Relaxed structures from a DFT study of the aqueous cleavage of the B-O bond of BF2-OSi(OH)3 (a cluster model of borosilicate glass) by HF; 3 further explicit waters

They can include metastable forms and fragments. Learned potentials proposed many of the starting structures.

The reactants' complex (1 B, 3 F, 10 H, 7 O and 1 Si atoms, singlet), relaxed in B3LYP-D4 in a continuum of water:
22
pbc="F F F"
O 0.246 0.712 -1.876
Si -1.288 0.793 -1.357
O -1.507 1.817 -0.114
O -2.165 1.274 -2.641
O -1.84 -0.711 -0.94
B -1.691 -1.581 0.073
F -2.44 -2.693 0.114
F -1.029 -1.263 1.2
F 0.087 -2.726 -0.739
O 2.044 0.698 0.143
O 2.167 -1.978 0.215
O 0.254 1.697 1.963
H 0.97 0.73 -1.199
H -0.91 1.78 0.674
H -3.129 1.174 -2.622
H 0.008 1.093 2.683
H 2.171 -0.982 0.246
H 2.866 1.21 0.084
H 0.972 -2.408 -0.323
H 2.248 -2.274 1.136
H 0.444 2.545 2.395
H 1.52 1.093 0.882

The products' complex (1 B, 3 F, 10 H, 7 O and 1 Si atoms, singlet), relaxed in B3LYP-D4 in a continuum of water:
22
pbc="F F F"
O 0.298 2.026 -1.826
Si -0.617 1.828 -0.495
O -1.553 3.156 -0.442
O 0.307 1.67 0.869
O -1.528 0.471 -0.538
B 1.3 -1.636 -1.484
F 1.787 -0.324 -1.786
F 1.825 -2.528 -2.43
F -0.122 -1.606 -1.602
O 0.611 -0.769 1.817
O 1.622 -2.028 -0.128
O -1.914 -1.2 1.709
H 0.922 1.3 -2.018
H -2.12 3.321 0.327
H 0.95 2.361 1.095
H -1.122 -0.32 -0.953
H -0.384 -1.024 1.861
H 1.036 -1.301 1.028
H 2.571 -2.179 0.003
H 0.6 0.193 1.527
H -2.056 -0.545 0.993
H -2.412 -0.867 2.472

An intermediate (1 B, 3 F, 10 H, 7 O and 1 Si atoms, singlet), relaxed in B3LYP-D4 in a continuum of water:
22
pbc="F F F"
O 0.678 -1.769 -0.709
Si -0.64 -1.448 0.224
O -1.772 -0.795 -0.773
O -1.091 -2.895 0.838
O -0.412 -0.316 1.335
B 0.598 0.028 2.294
F 1.68 -0.881 2.286
F 0.061 0.105 3.594
F 1.131 1.339 1.974
O 1.945 0.378 -1.875
O -1.65 1.928 -1.106
O 0.801 2.179 -0.507
H 1.347 -2.383 -0.369
H -2.105 -1.315 -1.52
H -1.755 -2.924 1.544
H -1.81 0.959 -1.004
H 1.283 1.467 -1.096
H 1.726 0.43 -2.819
H 1.523 -0.453 -1.549
H -2.245 2.361 -0.474
H 0.92 1.895 0.437
H -0.214 2.114 -0.725
